Relaxed surfaces of SnNi3 (Pm-3m)

Miller indices refer to the conventional cell with roughly a = 3.7 Å. A slab's termination, or an adsorbate's site, needn't be the most stable one. Unless it was free, the lattice is the bulk crystal's, which may come from another functional.

A (111) slab (12 Ni and 4 Sn atoms), relaxed in RPBE:
16
Lattice="5.3294 0 0 2.6647 4.6154 0 0 0 20.8072" pbc="T T F"
Sn 5.329 3.077 6.922
Ni 1.298 0.749 7.257
Ni 4.031 0.749 7.257
Ni 2.665 3.117 7.257
Ni 5.329 1.571 9.304
Ni 4.025 3.83 9.304
Ni 6.634 3.83 9.304
Sn 2.665 1.538 9.363
Sn 0 0 11.445
Ni 4.025 2.324 11.503
Ni 6.634 2.324 11.503
Ni 5.329 4.583 11.503
Ni 1.367 0.789 13.551
Ni 3.963 0.789 13.551
Ni 2.665 3.037 13.551
Sn 5.329 3.077 13.886

A (111) slab with H added as an adsorbate (1 H, 12 Ni and 4 Sn atoms), relaxed in RPBE with the first 8 atoms held:
17
Lattice="5.3294 0 0 2.6647 4.6154 0 0 0 20.8072" pbc="T T F"
Sn 5.329 3.077 5.672
Ni 1.298 0.749 6.007
Ni 4.031 0.749 6.007
Ni 2.665 3.117 6.007
Sn 2.665 1.538 8.113
Ni 5.329 1.571 8.054
Ni 4.025 3.83 8.054
Ni 6.634 3.83 8.054
Sn 0 0 10.178
Ni 4.017 2.319 10.267
Ni 6.642 2.319 10.267
Ni 5.329 4.593 10.267
Ni 1.335 0.771 12.35
Ni 3.995 0.771 12.35
Ni 2.665 3.074 12.35
Sn 5.329 3.077 12.598
H 0 0 13.148

A (111) slab with H added as an adsorbate (1 H, 12 Ni and 4 Sn atoms), relaxed in RPBE with the first 8 atoms held:
17
Lattice="5.3294 0 0 2.6647 4.6154 0 0 0 20.8072" pbc="T T F"
Sn 5.329 3.077 5.672
Ni 1.298 0.749 6.007
Ni 4.031 0.749 6.007
Ni 2.665 3.117 6.007
Sn 2.665 1.538 8.113
Ni 5.329 1.571 8.054
Ni 4.025 3.83 8.054
Ni 6.634 3.83 8.054
Sn 2.665 4.614 10.187
Ni 4.029 2.325 10.252
Ni 6.63 2.325 10.252
Ni 5.329 4.577 10.252
Ni 1.328 0.765 12.346
Ni 4.002 0.765 12.346
Ni 2.665 3.081 12.346
Sn 5.329 3.075 12.654
H 2.665 1.537 13.008
